Relaxed structures from a DFT study of these cases:
- MoOF4 adsorbed on AlN(0001), with NH2 on three in four of the top Al atoms and NH3 on the rest
- the reaction N-H* + MoOF4 → N-MoOF3* + HF on AlN(0001), with NH2 on three in four of the top Al atoms and NH3 on the rest
- the reaction N-H* + MoOF4 → N-MoF4(OH)* on AlN(0001), with NH2 on three in four of the top Al atoms and NH3 on the rest

They can include metastable forms and reference structures, such as a clean host or a free molecule. Learned potentials proposed many of the starting structures, and made any amorphous part.

A slab (Al48H36N60), relaxed in r2SCAN+rVV10 with the first 57 atoms held:
144
Lattice="10.7517 0 0 -5.3759 9.3113 0 0 0 30" pbc="T T F"
H 1.787 0.009 6
H -0.886 1.552 6
H 1.786 3.095 6
H 7.163 3.113 6
H 4.49 4.656 6
H 1.787 6.216 6
H 7.163 6.199 6
H -0.885 7.759 6
H 1.787 9.303 6
N 7.169 0.002 7.022
N 4.48 1.552 7.023
N 9.854 1.552 7.022
N 1.793 3.106 7.022
N 7.169 3.103 7.022
N -0.896 4.656 7.023
N 4.478 4.656 7.022
N -3.583 6.209 7.023
N 1.793 6.206 7.022
N -0.897 7.76 7.023
N 4.48 7.759 7.023
N -3.583 9.31 7.023
Al 3.621 0.063 7.587
Al 0.896 1.552 7.617
Al 6.199 1.552 7.587
Al 3.62 3.04 7.587
Al -1.755 3.167 7.587
Al 0.823 4.656 7.587
Al 6.272 4.656 7.617
Al -1.755 6.144 7.587
Al 3.62 6.271 7.587
Al 0.896 7.76 7.617
Al 6.199 7.759 7.587
Al 3.621 9.248 7.587
N 3.584 0 9.482
N 8.96 0 9.482
N 0.896 1.552 9.482
N 6.272 1.552 9.482
N -1.792 3.104 9.482
N 3.584 3.104 9.482
N 0.896 4.656 9.482
N 6.272 4.656 9.482
N -1.792 6.208 9.482
N 3.584 6.208 9.482
N -4.48 7.759 9.482
N 0.896 7.759 9.482
Al 1.792 0 10.07
Al 7.168 0 10.07
Al -0.896 1.552 10.07
Al 4.48 1.552 10.07
Al 1.792 3.104 10.07
Al 7.168 3.104 10.07
Al -0.896 4.656 10.07
Al 4.48 4.656 10.07
Al -3.584 6.208 10.07
Al 1.792 6.208 10.07
Al -0.896 7.759 10.07
Al 4.48 7.759 10.07
N 1.791 0.007 11.95
N 4.474 1.551 11.95
N 4.481 4.652 11.948
N 7.167 6.204 11.942
N -0.891 7.761 11.949
N 1.787 9.308 11.949
N -0.891 1.551 11.953
N 1.789 3.1 11.954
N 7.167 3.105 11.956
N -0.892 4.656 11.959
N 1.794 6.212 11.951
N 4.479 7.762 11.957
Al 3.582 -0.001 12.575
Al 8.952 0.007 12.566
Al 6.259 1.545 12.562
Al 0.898 1.552 12.593
Al -1.786 3.099 12.556
Al 3.58 3.099 12.575
Al 0.909 4.658 12.569
Al 6.268 4.661 12.559
Al -1.795 6.215 12.556
Al 3.585 6.202 12.56
Al -4.47 7.762 12.554
Al 0.896 7.759 12.58
N 8.95 0.003 14.45
N 6.259 1.554 14.439
N 6.27 4.655 14.437
N -1.799 6.21 14.434
N 3.601 6.202 14.444
N -4.466 7.749 14.427
N -1.796 9.299 14.45
N 0.893 1.554 14.475
N -1.788 3.105 14.451
N 3.576 3.104 14.454
N 0.907 4.671 14.456
N 0.899 7.756 14.457
Al 7.163 3.098 14.961
Al -0.893 4.666 14.97
Al 4.496 7.766 14.957
Al 7.157 0.005 15.085
Al 4.461 1.54 15.093
Al 9.858 1.543 15.106
Al 1.787 3.106 15.096
Al 4.481 4.641 15.056
Al 1.813 6.228 15.08
Al 7.169 6.197 15.062
Al -0.893 7.757 15.068
Al -3.582 9.307 15.087
N 7.107 0.194 16.928
N 4.454 1.381 16.921
N 9.814 1.435 16.946
N 7.03 3.005 16.899
N 1.583 3.115 16.946
N 4.569 4.495 16.919
N -0.786 4.762 16.907
N 7.119 6.143 16.914
N 1.992 6.354 16.925
N -0.852 7.564 16.931
N 4.506 7.806 16.894
N -3.59 9.3 16.936
H 6.12 3.458 17.137
H -0.704 5.797 17.122
H 6.139 0.413 17.201
H 3.609 0.901 17.236
H 7.051 1.993 17.155
H 0.037 4.199 17.189
H 5.342 7.321 17.237
H 3.627 7.363 17.209
H 4.546 8.802 17.18
H 0.965 0.461 17.302
H 3.845 3.886 17.28
H -0.052 8.083 17.275
H -3.614 8.373 17.345
H 8.917 1.266 17.387
H 1.889 2.256 17.393
H 7.753 3.46 17.434
H -1.587 4.439 17.426
H 6.621 5.412 17.398
H 2.525 5.62 17.37
H -1.629 8.048 17.373
H -0.368 2.073 17.485
H 4.612 2.154 17.549
H 1.979 3.875 17.478
H 4.603 5.311 17.515
H -2.838 6.423 17.471
H 1.185 6.544 17.503
H 2.06 8.741 17.503

A slab (Al48F3H35MoN60O), relaxed in r2SCAN+rVV10 with the first 57 atoms held:
148
Lattice="10.7517 0 0 -5.3759 9.3113 0 0 0 30" pbc="T T F"
H 1.787 0.009 6
H -0.886 1.552 6
H 1.786 3.095 6
H 7.163 3.113 6
H 4.49 4.656 6
H 1.787 6.216 6
H 7.163 6.199 6
H -0.885 7.759 6
H 1.787 9.303 6
N 7.169 0.002 7.022
N 4.48 1.552 7.023
N 9.854 1.552 7.022
N 1.793 3.106 7.022
N 7.169 3.103 7.022
N -0.896 4.656 7.023
N 4.478 4.656 7.022
N -3.583 6.209 7.023
N 1.793 6.206 7.022
N -0.897 7.76 7.023
N 4.48 7.759 7.023
N -3.583 9.31 7.023
Al 3.621 0.063 7.587
Al 0.896 1.552 7.617
Al 6.199 1.552 7.587
Al 3.62 3.04 7.587
Al -1.755 3.167 7.587
Al 0.823 4.656 7.587
Al 6.272 4.656 7.617
Al -1.755 6.144 7.587
Al 3.62 6.271 7.587
Al 0.896 7.76 7.617
Al 6.199 7.759 7.587
Al 3.621 9.248 7.587
N 3.584 0 9.482
N 8.96 0 9.482
N 0.896 1.552 9.482
N 6.272 1.552 9.482
N -1.792 3.104 9.482
N 3.584 3.104 9.482
N 0.896 4.656 9.482
N 6.272 4.656 9.482
N -1.792 6.208 9.482
N 3.584 6.208 9.482
N -4.48 7.759 9.482
N 0.896 7.759 9.482
Al 1.792 0 10.07
Al 7.168 0 10.07
Al -0.896 1.552 10.07
Al 4.48 1.552 10.07
Al 1.792 3.104 10.07
Al 7.168 3.104 10.07
Al -0.896 4.656 10.07
Al 4.48 4.656 10.07
Al -3.584 6.208 10.07
Al 1.792 6.208 10.07
Al -0.896 7.759 10.07
Al 4.48 7.759 10.07
N 1.792 0.005 11.943
N -0.894 1.552 11.949
N 1.794 3.101 11.949
N 7.166 6.201 11.945
N 7.168 0 11.951
N 4.486 1.552 11.963
N 7.159 3.105 11.954
N -0.9 4.654 11.953
N 4.483 4.654 11.951
N 1.787 6.213 11.955
N -0.89 7.761 11.95
N 4.48 7.76 11.956
Al 8.958 0.007 12.567
Al 6.281 1.549 12.585
Al 0.896 1.551 12.576
Al 3.585 3.105 12.57
Al 8.949 3.098 12.564
Al 0.893 4.649 12.552
Al 6.271 4.657 12.589
Al -1.797 6.212 12.559
Al 3.586 6.201 12.552
Al -4.469 7.76 12.554
Al 0.897 7.771 12.576
Al -1.796 9.309 12.562
N 0.9 1.556 14.444
N 8.942 3.104 14.438
N 0.891 4.654 14.436
N -1.791 6.213 14.437
N 3.579 6.204 14.438
N -4.467 7.76 14.425
N -1.798 9.307 14.439
N 8.965 0.002 14.452
N 6.287 1.533 14.482
N 3.59 3.102 14.457
N 6.264 4.666 14.466
N 0.906 7.771 14.462
Al 4.487 1.538 15.001
Al -0.911 4.648 14.972
Al 1.792 6.211 14.982
Al 4.496 7.763 14.956
Al 1.783 0.009 15.077
Al -0.89 1.567 15.083
Al 1.797 3.097 15.077
Al 7.153 3.109 15.115
Al 4.482 4.655 15.09
Al -3.576 6.213 15.085
Al -0.899 7.762 15.057
Al 1.82 9.307 15.127
N 1.816 0.102 16.92
N 4.353 1.524 16.926
N -0.859 1.773 16.892
N 7.066 3.205 16.928
N 1.7 3.252 16.928
N -0.951 4.705 16.918
N 4.471 4.8 16.94
N 1.694 6.066 16.904
N -3.503 6.241 16.912
N -0.783 7.667 16.9
N 4.602 7.657 16.87
N 1.895 9.229 17
H 3.423 1.097 17.143
H 1.683 5.03 17.115
H 4.561 6.644 17.129
H 9.047 2.21 17.244
H 0.867 2.72 17.213
H -1.83 4.276 17.221
H -0.936 5.693 17.214
H 0.798 6.46 17.211
H 5.513 8.015 17.161
H 4.405 2.476 17.282
H 0.034 8.157 17.252
H 1.245 0.76 17.43
H 7.076 4.12 17.359
H -0.193 4.19 17.361
H 5.224 4.29 17.389
H 3.916 8.184 17.403
H 5.029 0.989 17.474
H 10.051 1.011 17.538
H 2.445 2.942 17.534
H 3.639 4.669 17.497
H 6.471 6.043 17.52
H -2.707 6.492 17.472
H 2.348 6.521 17.538
H -1.537 8.043 17.461
H -3.448 8.578 17.479
H 7.098 2.498 17.647
Mo 1.967 9.226 18.75
F 3.885 9.309 19.007
F 5.463 0.208 19.089
O 1.939 7.588 19.26
F 7.456 1.685 19.501

A slab (Al48F4H36MoN60O), relaxed in r2SCAN+rVV10 with the first 57 atoms held:
150
Lattice="10.7517 0 0 -5.3759 9.3113 0 0 0 30" pbc="T T F"
H 1.787 0.009 6
H -0.886 1.552 6
H 1.786 3.095 6
H 7.163 3.113 6
H 4.49 4.656 6
H 1.787 6.216 6
H 7.163 6.199 6
H -0.885 7.759 6
H 1.787 9.303 6
N 7.169 0.002 7.022
N 4.48 1.552 7.023
N 9.854 1.552 7.022
N 1.793 3.106 7.022
N 7.169 3.103 7.022
N -0.896 4.656 7.023
N 4.478 4.656 7.022
N -3.583 6.209 7.023
N 1.793 6.206 7.022
N -0.897 7.76 7.023
N 4.48 7.759 7.023
N -3.583 9.31 7.023
Al 3.621 0.063 7.587
Al 0.896 1.552 7.617
Al 6.199 1.552 7.587
Al 3.62 3.04 7.587
Al -1.755 3.167 7.587
Al 0.823 4.656 7.587
Al 6.272 4.656 7.617
Al -1.755 6.144 7.587
Al 3.62 6.271 7.587
Al 0.896 7.76 7.617
Al 6.199 7.759 7.587
Al 3.621 9.248 7.587
N 3.584 0 9.482
N 8.96 0 9.482
N 0.896 1.552 9.482
N 6.272 1.552 9.482
N -1.792 3.104 9.482
N 3.584 3.104 9.482
N 0.896 4.656 9.482
N 6.272 4.656 9.482
N -1.792 6.208 9.482
N 3.584 6.208 9.482
N -4.48 7.759 9.482
N 0.896 7.759 9.482
Al 1.792 0 10.07
Al 7.168 0 10.07
Al -0.896 1.552 10.07
Al 4.48 1.552 10.07
Al 1.792 3.104 10.07
Al 7.168 3.104 10.07
Al -0.896 4.656 10.07
Al 4.48 4.656 10.07
Al -3.584 6.208 10.07
Al 1.792 6.208 10.07
Al -0.896 7.759 10.07
Al 4.48 7.759 10.07
N 1.791 0.004 11.942
N 1.793 3.101 11.946
N -0.898 4.658 11.947
N 4.48 4.654 11.948
N 7.164 6.204 11.944
N 9.855 1.549 11.958
N 4.487 1.551 11.959
N 7.16 3.102 11.956
N 1.788 6.215 11.952
N -0.885 7.764 11.95
N 4.477 7.761 11.961
N 1.795 9.306 11.955
Al 6.281 1.538 12.582
Al 0.901 1.552 12.563
Al 3.586 3.104 12.566
Al 8.954 3.109 12.551
Al 0.898 4.657 12.554
Al 6.265 4.658 12.576
Al -1.794 6.217 12.551
Al 3.58 6.201 12.567
Al -4.474 7.762 12.556
Al 0.901 7.765 12.598
Al -1.795 9.31 12.56
Al 3.576 9.309 12.578
N 3.569 0.003 14.434
N 0.893 1.555 14.438
N -1.794 3.115 14.431
N 0.891 4.652 14.426
N 6.261 4.662 14.449
N -1.793 6.225 14.421
N 3.584 6.2 14.446
N -4.471 7.766 14.429
N 8.961 0.002 14.487
N 6.289 1.521 14.478
N 3.585 3.092 14.45
N 0.908 7.771 14.486
Al 4.488 1.535 15.001
Al -0.895 1.568 14.996
Al -0.898 4.68 14.98
Al 4.493 7.748 14.997
Al 1.778 0.008 15.07
Al 1.788 3.105 15.054
Al 7.16 3.111 15.061
Al 4.478 4.646 15.088
Al -3.583 6.21 15.053
Al 1.794 6.2 15.082
Al -0.895 7.775 15.064
Al 1.806 9.295 15.182
N 1.772 0.102 16.917
N 4.426 1.541 16.938
N -0.867 1.853 16.899
N 1.595 3.176 16.896
N 7.188 3.252 16.88
N 4.459 4.496 16.931
N -1.026 4.835 16.914
N 1.704 6.096 16.894
N 7.055 6.256 16.905
N 4.606 7.609 16.899
N -0.926 7.743 16.904
N 7.387 0.008 17.1
H 0.019 2.41 17.059
H -1.044 5.859 17.127
H 5.482 7.047 17.086
H 3.536 1.095 17.216
H 9.1 2.429 17.2
H 4.459 2.529 17.24
H 6.3 3.626 17.208
H 1.606 4.161 17.183
H -1.917 4.405 17.214
H 7.084 5.329 17.318
H 3.802 7.126 17.293
H -1.692 8.259 17.323
H 1.271 0.836 17.393
H 5.156 1.039 17.445
H -0.252 4.434 17.435
H 3.556 4.358 17.362
H 1.037 6.658 17.398
H -2.968 6.769 17.386
H -0.12 8.077 17.419
H 7.336 2.458 17.491
H 4.983 5.12 17.528
H 2.472 5.977 17.531
H 4.687 8.444 17.48
H -3.74 8.582 17.475
H 9.892 1.087 17.582
H 2.142 2.649 17.561
F 9.592 0.08 18.914
Mo 2.229 9.282 18.85
F 2.607 7.437 19.023
F 7.821 1.836 19.118
O 0.33 9.271 19.118
H 0.199 9.259 20.078
F 2.151 9.214 20.803

A slab (Al48F4H36MoN60O), relaxed in r2SCAN+rVV10 with the first 57 atoms held:
150
Lattice="10.7517 0 0 -5.3759 9.3113 0 0 0 30" pbc="T T F"
H 1.787 0.009 6
H -0.886 1.552 6
H 1.786 3.095 6
H 7.163 3.113 6
H 4.49 4.656 6
H 1.787 6.216 6
H 7.163 6.199 6
H -0.885 7.759 6
H 1.787 9.303 6
N 7.169 0.002 7.022
N 4.48 1.552 7.023
N 9.854 1.552 7.022
N 1.793 3.106 7.022
N 7.169 3.103 7.022
N -0.896 4.656 7.023
N 4.478 4.656 7.022
N -3.583 6.209 7.023
N 1.793 6.206 7.022
N -0.897 7.76 7.023
N 4.48 7.759 7.023
N -3.583 9.31 7.023
Al 3.621 0.063 7.587
Al 0.896 1.552 7.617
Al 6.199 1.552 7.587
Al 3.62 3.041 7.587
Al -1.755 3.167 7.587
Al 0.823 4.656 7.587
Al 6.272 4.656 7.617
Al -1.755 6.144 7.587
Al 3.62 6.271 7.587
Al 0.896 7.76 7.617
Al 6.199 7.759 7.587
Al 3.621 9.248 7.587
N 3.584 0 9.482
N 8.96 0 9.482
N 0.896 1.552 9.482
N 6.272 1.552 9.482
N -1.792 3.104 9.482
N 3.584 3.104 9.482
N 0.896 4.656 9.482
N 6.272 4.656 9.482
N -1.792 6.207 9.482
N 3.584 6.207 9.482
N -4.48 7.759 9.482
N 0.896 7.759 9.482
Al 1.792 0 10.07
Al 7.168 0 10.07
Al -0.896 1.552 10.07
Al 4.48 1.552 10.07
Al 1.792 3.104 10.07
Al 7.168 3.104 10.07
Al -0.896 4.656 10.07
Al 4.48 4.656 10.07
Al -3.584 6.207 10.07
Al 1.792 6.207 10.07
Al -0.896 7.759 10.07
Al 4.48 7.759 10.07
N 1.794 0.001 11.947
N -0.888 1.556 11.943
N 7.165 3.111 11.945
N 4.483 4.652 11.949
N 1.787 9.304 11.945
N 4.48 1.547 11.962
N 1.792 3.099 11.961
N -0.896 4.663 11.953
N 1.787 6.21 11.95
N 7.164 6.208 11.953
N -0.896 7.763 11.958
N 4.483 7.755 11.958
Al 8.957 0.006 12.541
Al -1.794 3.107 12.549
Al 0.898 1.539 12.571
Al 6.282 1.553 12.558
Al 3.592 3.104 12.564
Al 0.895 4.661 12.561
Al 6.271 4.66 12.582
Al -1.798 6.215 12.573
Al 3.578 6.197 12.562
Al -4.47 7.765 12.57
Al 0.893 7.758 12.589
Al -1.799 9.307 12.586
N 8.965 0.015 14.407
N 6.295 1.554 14.431
N -1.789 3.114 14.419
N 3.577 6.194 14.442
N 3.564 0.002 14.483
N 0.901 1.536 14.453
N 3.592 3.095 14.457
N 0.898 4.649 14.451
N 6.265 4.662 14.457
N -1.804 6.21 14.455
N -4.478 7.779 14.457
N 0.895 7.753 14.47
Al 4.465 7.768 14.937
Al 4.506 1.539 15.002
Al -0.903 1.568 15.042
Al 1.801 3.087 14.982
Al -0.899 4.657 14.998
Al 1.77 0 15.145
Al 7.181 3.118 15.062
Al 4.481 4.652 15.1
Al 1.796 6.206 15.104
Al 7.149 6.212 15.092
Al -0.899 7.753 15.105
Al 1.809 9.306 15.061
N 4.412 7.743 16.845
N 7.167 0.039 16.91
N 4.803 1.619 16.893
N -0.887 1.732 16.85
N 1.706 3.15 16.908
N 7.298 3.291 16.909
N 4.507 4.554 16.935
N -1.022 4.765 16.934
N 1.827 6.139 16.948
N 6.953 6.338 16.914
N -0.818 7.664 16.933
N 1.857 0.117 17.064
H 2.867 0.293 17.065
H 5.666 1.05 17.08
H 5.042 2.605 17.061
H 0.786 2.721 17.12
H 3.536 7.312 17.15
H 1.677 4.147 17.169
H -1.952 4.328 17.151
H -0.995 5.77 17.185
H 5.208 7.179 17.184
H 7.967 0.52 17.309
H 6.497 3.803 17.265
H -3.56 7.241 17.31
H 4.467 8.646 17.306
H 9.197 2.292 17.356
H 5.104 5.202 17.434
H -0.153 8.26 17.409
H 1.767 8.439 17.352
H -0.35 1.225 17.533
H 7.328 2.444 17.463
H 2.348 2.658 17.537
H -0.342 4.286 17.509
H 2.582 5.808 17.528
H 1.053 6.474 17.505
H -1.635 7.653 17.531
H 3.824 4.186 17.576
H 7.297 5.645 17.563
H 4.136 1.423 17.66
F 3.151 1.539 18.878
Mo 1.604 0.179 19.047
O 5.507 8.677 19.103
F 0.688 1.859 19.155
F -2.557 8.029 19.188
F 2 0.369 20.86

A slab (Al48H36N60), relaxed in r2SCAN+rVV10 with the first 57 atoms held:
144
Lattice="10.7517 0 0 -5.3759 9.3113 0 0 0 30" pbc="T T F"
H 1.787 0.009 6
H -0.886 1.552 6
H 1.786 3.095 6
H 7.163 3.113 6
H 4.49 4.656 6
H 1.787 6.216 6
H 7.163 6.199 6
H -0.885 7.759 6
H 1.787 9.303 6
N 7.169 0.002 7.022
N 4.48 1.552 7.023
N 9.854 1.552 7.022
N 1.793 3.106 7.022
N 7.169 3.103 7.022
N -0.896 4.656 7.023
N 4.478 4.656 7.022
N -3.583 6.209 7.023
N 1.793 6.206 7.022
N -0.897 7.76 7.023
N 4.48 7.759 7.023
N -3.583 9.31 7.023
Al 3.621 0.063 7.587
Al 0.896 1.552 7.617
Al 6.199 1.552 7.587
Al 3.62 3.041 7.587
Al -1.755 3.167 7.587
Al 0.823 4.656 7.587
Al 6.272 4.656 7.617
Al -1.755 6.144 7.587
Al 3.62 6.271 7.587
Al 0.896 7.76 7.617
Al 6.199 7.759 7.587
Al 3.621 9.248 7.587
N 3.584 0 9.482
N 8.96 0 9.482
N 0.896 1.552 9.482
N 6.272 1.552 9.482
N -1.792 3.104 9.482
N 3.584 3.104 9.482
N 0.896 4.656 9.482
N 6.272 4.656 9.482
N -1.792 6.207 9.482
N 3.584 6.207 9.482
N -4.48 7.759 9.482
N 0.896 7.759 9.482
Al 1.792 0 10.07
Al 7.168 0 10.07
Al -0.896 1.552 10.07
Al 4.48 1.552 10.07
Al 1.792 3.104 10.07
Al 7.168 3.104 10.07
Al -0.896 4.656 10.07
Al 4.48 4.656 10.07
Al -3.584 6.207 10.07
Al 1.792 6.207 10.07
Al -0.896 7.759 10.07
Al 4.48 7.759 10.07
N 1.788 0.003 11.949
N -0.891 1.553 11.949
N 1.791 3.099 11.949
N 1.789 6.21 11.949
N -0.893 7.761 11.949
N 1.792 9.308 11.949
N 4.481 1.553 11.958
N 7.168 3.109 11.951
N -0.898 4.656 11.958
N 4.485 4.653 11.951
N 7.163 6.205 11.951
N 4.48 7.758 11.958
Al 8.96 0.005 12.561
Al 0.896 1.552 12.582
Al 6.28 1.553 12.561
Al 3.58 3.107 12.566
Al 8.959 3.099 12.566
Al 0.9 4.653 12.561
Al 6.272 4.656 12.585
Al -1.797 6.214 12.561
Al 3.581 6.2 12.56
Al -4.475 7.761 12.566
Al 0.896 7.759 12.577
Al -1.796 9.309 12.561
N 3.576 0.001 14.44
N 8.965 0.007 14.441
N 6.285 1.554 14.44
N 0.899 4.648 14.441
N -1.8 6.218 14.44
N 3.579 6.196 14.44
N 0.896 1.552 14.458
N -1.79 3.102 14.452
N 3.581 3.103 14.451
N 6.272 4.656 14.468
N -4.479 7.763 14.451
N 0.896 7.76 14.454
Al 4.487 1.546 14.973
Al -0.895 4.665 14.973
Al 4.471 7.756 14.973
Al 1.784 0.002 15.085
Al -0.89 1.558 15.085
Al 1.794 3.095 15.085
Al 7.175 3.108 15.081
Al 4.48 4.647 15.081
Al 1.787 6.209 15.071
Al 7.16 6.211 15.081
Al -0.892 7.764 15.072
Al 1.794 9.306 15.072
N 7.125 0.024 16.933
N 4.589 1.534 16.914
N 9.83 1.545 16.932
N 1.799 3.128 16.931
N 7.253 3.189 16.941
N 4.509 4.54 16.941
N -0.935 4.761 16.914
N 1.833 6.234 16.932
N 7.051 6.24 16.941
N -0.895 7.712 16.933
N 4.409 7.673 16.914
N -3.562 9.293 16.932
H 5.473 1.056 17.181
H 4.593 2.517 17.232
H -1.789 4.273 17.232
H -0.964 5.767 17.18
H 3.552 7.146 17.18
H 5.258 7.178 17.231
H 7.958 0.504 17.272
H 3.797 1.03 17.312
H 6.38 3.531 17.333
H -0.103 4.329 17.314
H 5.242 5.124 17.333
H 1.832 5.274 17.273
H 7.191 5.314 17.334
H 0.998 6.64 17.342
H -1.727 8.193 17.271
H -0.127 8.231 17.345
H 1.815 8.411 17.346
H 4.367 8.61 17.313
H 1.776 0.861 17.427
H -0.146 1.136 17.431
H 7.387 2.292 17.394
H 1.056 2.664 17.431
H 3.666 4.874 17.392
H -2.992 6.806 17.393
H 9.362 2.222 17.514
H 2.618 3.196 17.515
H -3.92 8.554 17.515
